Relaxed surfaces of GaRe2O6 (P-31m)

Miller indices refer to the conventional cell with roughly a = 4.8 Å, c = 4.7 Å. A slab's termination, or an adsorbate's site, needn't be the most stable one. Unless it was free, the lattice is the bulk crystal's, which may come from another functional.

A (10-11) slab (4 Ga, 24 O and 8 Re atoms), relaxed in r2SCAN:
36
Lattice="4.7186 0 0 2.3593 6.2791 0 0 0 26.4595" pbc="T T F"
O 6.514 6.225 7.163
O 3.474 2.527 7.703
Re 2.888 0.858 8.158
O 4.192 5.441 8.212
O 1.069 1.633 8.619
Ga 4.877 3.444 8.642
Re 2.489 6.17 9.031
O 1.753 4.323 9.197
O 3.315 0.967 9.966
O 4.042 3.576 10.321
O 3.308 6.271 10.866
Re 2.501 4.506 11.091
O 1.623 2.755 11.49
Ga 2.387 0.909 11.717
O 5.562 5.351 11.805
Re 4.671 3.601 12.227
O 3.919 1.802 12.436
O 3.151 4.577 12.993
O 1.568 0.963 13.466
O 5.519 3.739 14.023
Re 4.766 1.939 14.233
O 3.876 0.189 14.655
Ga 2.331 4.631 14.742
O 3.096 2.785 14.969
Re 2.218 1.035 15.369
O 3.77 5.549 15.594
O 5.395 1.964 16.139
O 6.122 4.573 16.493
O 2.965 1.217 17.263
Re 4.589 5.649 17.428
Ga 4.56 2.096 17.818
O 3.649 3.907 17.841
O 0.526 0.1 18.247
Re 1.831 4.683 18.301
O 1.244 3.013 18.756
O 5.283 5.595 19.296

A (10-12) slab (10 Ga, 60 O and 20 Re atoms), relaxed in r2SCAN with the first 32 atoms held:
90
Lattice="9.4372 0 0 0 9.4617 0 0 0 25.5281" pbc="T T F"
Re 2.359 4.78 11.048
Re 7.078 4.78 11.048
O 3.952 1.858 11.378
O 8.671 1.858 11.378
O 3.126 6.584 11.37
O 7.845 6.584 11.37
Ga 2.359 8.334 11.735
Ga 7.078 8.334 11.735
O 1.593 0.622 12.099
O 6.311 0.622 12.099
O 0.767 5.349 12.091
O 5.485 5.349 12.091
Re 2.359 2.427 12.421
Re 7.078 2.427 12.421
O 3.185 4.202 12.76
O 7.904 4.202 12.76
O 3.893 8.937 12.768
O 8.611 8.937 12.768
Re 0 1.25 13.107
Re 4.719 1.25 13.107
O 0.767 3.054 13.429
O 5.485 3.054 13.429
O 1.593 7.79 13.437
O 6.311 7.79 13.437
Ga 0 4.804 13.794
Ga 4.719 4.804 13.794
O 3.126 1.819 14.15
O 7.845 1.819 14.15
O 3.952 6.554 14.158
O 8.671 6.554 14.158
Re 0 8.359 14.48
Re 4.719 8.359 14.48
O 4.025 9.075 7.1
O 8.739 9.076 7.097
Ga 2.375 6.111 7.582
Ga 7.092 6.115 7.582
O 1.652 8.099 7.906
O 6.371 8.096 7.912
Re 2.789 0.194 8.34
Re 7.507 0.195 8.34
O 3.375 1.9 8.484
O 8.094 1.9 8.484
O 4.022 6.723 8.781
O 8.74 6.724 8.779
Re 0.005 8.501 8.892
Re 4.724 8.502 8.896
O 0.959 0.728 9.162
O 5.678 0.729 9.162
O 1.605 5.36 9.279
O 6.323 5.363 9.279
Ga 0.022 2.344 9.774
Ga 4.74 2.344 9.773
O 3.975 4.132 9.937
O 8.693 4.133 9.935
O 3.242 9.119 10.113
O 7.961 9.118 10.112
Re 0.024 5.821 10.415
Re 4.741 5.822 10.412
O 0.805 7.69 10.545
O 5.524 7.692 10.553
O 1.557 2.986 10.659
O 6.274 2.987 10.659
O 1.477 5.393 14.831
O 0.781 0.668 14.891
O 5.502 0.667 14.877
O 6.219 5.39 14.988
Re 2.191 7.168 15.224
Re 6.912 7.256 15.162
O 8.554 3.991 15.386
O 3.793 4.159 15.463
O 3.073 8.956 15.5
O 7.772 8.916 15.566
Ga 2.356 1.289 15.747
Ga 7.063 1.277 15.75
O 0.705 7.695 16.246
O 5.412 7.766 16.231
O 6.145 2.914 16.304
O 1.484 2.894 16.407
Re 2.318 4.946 16.59
Re 7.118 4.551 16.678
O 7.651 6.305 16.718
O 8.496 1.679 16.959
O 3.068 6.567 16.975
O 3.839 1.805 17.069
Re 9.098 3.377 17.107
Re 4.269 3.527 17.169
O 0.678 5.026 17.4
O 5.479 4.727 17.794
O 3.002 4.159 18.333
O 7.875 3.931 18.39

A (10-13) slab (7 Ga, 42 O and 14 Re atoms), relaxed in r2SCAN with the first 27 atoms held:
63
Lattice="4.7186 0 0 2.3593 13.1537 0 0 0 26.2536" pbc="T T F"
O 0.767 0.057 11.07
O 3.893 5.97 11.337
Re 2.359 8.94 11.456
O 5.485 11.877 11.588
Ga 4.719 1.728 11.703
O 1.593 4.733 11.819
Re 4.719 7.67 11.95
O 3.185 10.639 12.069
O 3.952 3.399 12.337
O 5.485 9.402 12.551
O 1.533 2.162 12.818
Re 4.719 5.131 12.938
O 3.126 8.068 13.069
Ga 4.719 11.073 13.184
O 3.952 0.924 13.3
Re 2.359 3.861 13.431
O 5.545 6.831 13.55
O 3.952 12.744 13.818
O 3.126 5.593 14.032
O 6.252 11.507 14.299
Re 2.359 1.322 14.419
O 0.767 4.26 14.55
Ga 2.359 7.264 14.666
O 3.952 10.269 14.781
Re 4.719 0.053 14.912
O 3.185 3.022 15.032
O 6.311 8.936 15.299
Ga 0.154 0.18 7.18
O 1.742 3.218 7.308
O 4.063 2.203 7.787
O 1.665 0.64 8.543
Re 5.105 3.57 8.644
Ga 4.768 9.306 8.773
O 6.343 12.369 8.794
Re 2.392 2.405 8.892
O 0.985 5.25 8.949
O 3.969 11.062 9.256
O 3.31 4.008 9.521
O 6.299 9.794 9.839
Re 4.778 12.648 10
O 0.882 2.732 10.231
Ga 2.349 5.539 10.34
O 3.951 8.537 10.318
O 3.212 1.302 10.405
Re 2.379 11.524 10.422
O 1.593 7.231 10.773
O 0.779 1.786 15.552
O 3.93 7.505 15.817
Re 2.53 10.911 15.8
O 3.128 0.424 15.943
Ga 4.75 3.456 16.053
O 1.583 6.243 16.155
O 3.26 12.438 16.514
Re 4.914 8.972 16.588
O 5.859 10.714 16.924
O 3.872 4.895 16.954
O 3.486 9.837 17.223
O 1.54 3.699 17.339
Re 4.754 6.63 17.452
Re 2.042 5.369 17.752
O 5.62 8.325 18.137
O 3.13 6.65 18.538
O 5.48 5.67 19.036

A (20-21) slab (6 Ga, 36 O and 12 Re atoms), relaxed in r2SCAN:
54
Lattice="4.7186 0 0 2.3593 10.3737 0 0 0 25.4086" pbc="T T F"
O 0.861 0.73 6.663
O 3.459 7.487 7.489
O 4.139 4.799 7.732
O 3.253 2.168 7.887
Re 4.543 1.015 7.986
Re 2.906 5.954 8.397
Ga 4.836 8.345 8.383
O 6.171 9.703 8.382
O 5.809 6.815 8.665
O 1.788 4.406 9.002
O 0.885 1.644 9.368
Re 4.806 5.325 9.599
O 3.972 9.295 9.684
Ga 2.408 2.8 9.935
O 3.301 6.671 10.095
O 4.054 3.66 10.317
Re 2.358 10.317 10.277
O 3.116 1.119 10.565
O 6.28 8.678 10.997
O 5.611 5.997 11.276
Re 4.725 9.864 11.47
O 1.621 3.316 11.56
Ga 2.364 7.11 11.789
O 0.773 0.587 11.956
Re 4.725 4.401 12.097
O 3.88 8.236 12.246
O 3.15 5.549 12.496
O 3.928 2.768 12.913
O 3.198 0.08 13.162
Re 2.353 3.915 13.312
O 6.305 7.73 13.453
Ga 4.714 1.207 13.62
O 5.457 5.001 13.849
Re 4.712 8.826 13.938
O 1.467 2.32 14.133
O 3.157 10.012 14.412
O 3.962 7.197 14.844
O 3.024 4.656 15.092
Re 2.361 8.373 15.132
O 3.777 1.646 15.314
Ga 4.67 5.517 15.474
O 5.465 9.396 15.724
Re 2.272 2.991 15.809
O 6.193 6.673 16.041
O 5.29 3.911 16.406
O 1.269 1.501 16.743
Re 4.172 2.362 17.012
O 3.266 8.987 17.026
Ga 4.601 10.346 17.026
Re 2.535 7.302 17.422
O 3.825 6.149 17.521
O 2.939 3.517 17.676
O 3.619 0.829 17.92
O 6.217 7.587 18.746

A (11-22) slab (14 Ga, 84 O and 28 Re atoms), relaxed in r2SCAN:
126
Lattice="10.5731 0 0 2.062 10.37 0 0 0 25.1618" pbc="T T F"
O 10.173 6.917 6.677
O 1.072 0.611 6.941
O 5.498 4.243 6.941
O 3.26 2.458 7.238
O 7.701 5.82 7.166
O 11.731 9.128 7.166
O 4.823 0.554 7.366
Re 2.727 0.411 7.558
Re 5.371 2.581 7.558
O 7.085 2.063 7.669
O 9.414 3.721 7.651
O 11.567 5.219 7.697
Re 9.458 5.47 7.732
O 2.882 7.039 7.651
Re 11.732 7.336 7.732
O 4.963 8.999 7.669
Ga 2.152 3.808 7.998
Ga 7.817 9.787 8.385
O 9.604 1.075 8.766
O 5.441 6.336 8.766
O 7.565 8.034 8.803
O 9.586 9.692 8.803
Re 0.946 0.731 9.08
Ga 8.463 2.56 9.139
O 1.185 2.708 9.131
Re 5.405 4.39 9.08
O 3.419 4.541 9.131
Re 7.397 6.069 9.119
Ga 4.207 7.745 9.139
Re 11.546 9.474 9.119
O 2.952 0.624 9.447
O 5.118 2.401 9.447
O 7.303 4.089 9.469
O 2.934 9.18 9.469
O 9.367 5.822 9.569
O 11.404 7.494 9.569
O 7.488 10.189 10.301
O 7.667 1.505 10.509
O 5.397 8.32 10.509
O 9.654 3.231 10.605
O 1.149 5.03 10.615
O 3.317 6.707 10.605
Ga 4.172 1.346 10.758
Re 7.348 8.136 10.819
Re 9.529 9.926 10.819
O 0.847 1.153 11.039
O 5.01 4.57 11.039
Ga 10.511 6.505 11.032
Re 1.013 3.132 11.097
Re 3.037 4.793 11.097
O 7.127 6.202 11.125
O 9.328 7.947 11.069
O 11.468 9.765 11.125
O 2.984 2.794 11.251
O 3.429 0.156 12.104
O 5.484 1.843 12.104
O 7.526 3.654 12.279
O 9.71 5.376 12.322
O 11.775 7.071 12.322
O 3.317 8.877 12.279
Re 7.481 1.677 12.505
Ga 6.33 5.119 12.548
Re 5.264 8.535 12.505
Ga 2.113 10.335 12.548
Re 9.473 3.407 12.591
Re 3.179 6.92 12.591
O 9.428 1.431 12.817
O 5.126 6.578 12.817
O 7.241 8.384 12.774
O 9.306 10.079 12.774
O 0.897 3.241 12.993
O 2.952 4.928 12.993
O 3.397 2.29 13.845
Re 3.344 0.291 13.999
Re 5.368 1.953 13.999
O 7.548 5.69 13.972
O 9.688 7.508 14.028
O 11.889 9.253 13.972
O 1.371 0.515 14.058
O 5.534 3.931 14.058
Ga 8.505 8.949 14.065
Ga 2.209 3.739 14.338
Re 9.487 5.529 14.277
Re 11.668 7.319 14.277
O 5.232 0.054 14.482
O 7.3 1.854 14.491
O 5.126 8.747 14.491
O 9.287 3.58 14.587
O 3.046 7.135 14.587
O 11.528 5.266 14.796
O 7.612 7.961 15.528
O 9.649 9.632 15.528
O 9.651 0.996 15.627
O 1.263 2.683 15.65
O 3.428 4.46 15.65
O 5.509 6.275 15.627
O 2.962 0.543 15.965
Re 0.976 0.694 16.016
O 5.196 2.377 15.965
Ga 8.491 2.524 15.958
Re 5.435 4.354 16.016
Re 7.47 5.98 15.978
Ga 4.236 7.71 15.958
Re 11.619 9.385 15.978
O 7.35 4.01 16.33
O 9.43 5.762 16.293
O 11.451 7.42 16.293
O 3.002 9.119 16.33
Ga 11.199 5.667 16.711
Ga 4.229 1.277 17.098
O 7.54 1.363 17.445
O 9.869 3.021 17.427
O 3.48 6.455 17.427
Re 7.284 8.118 17.364
O 5.561 8.416 17.445
Re 9.558 9.984 17.364
O 7.449 10.236 17.399
Re 1.01 2.503 17.539
Re 3.654 4.673 17.539
O 1.558 4.531 17.731
O 3.121 2.626 17.858
O 7.285 6.327 17.93
O 11.315 9.634 17.93
O 0.883 0.841 18.155
O 5.309 4.474 18.155
O 8.843 8.538 18.419
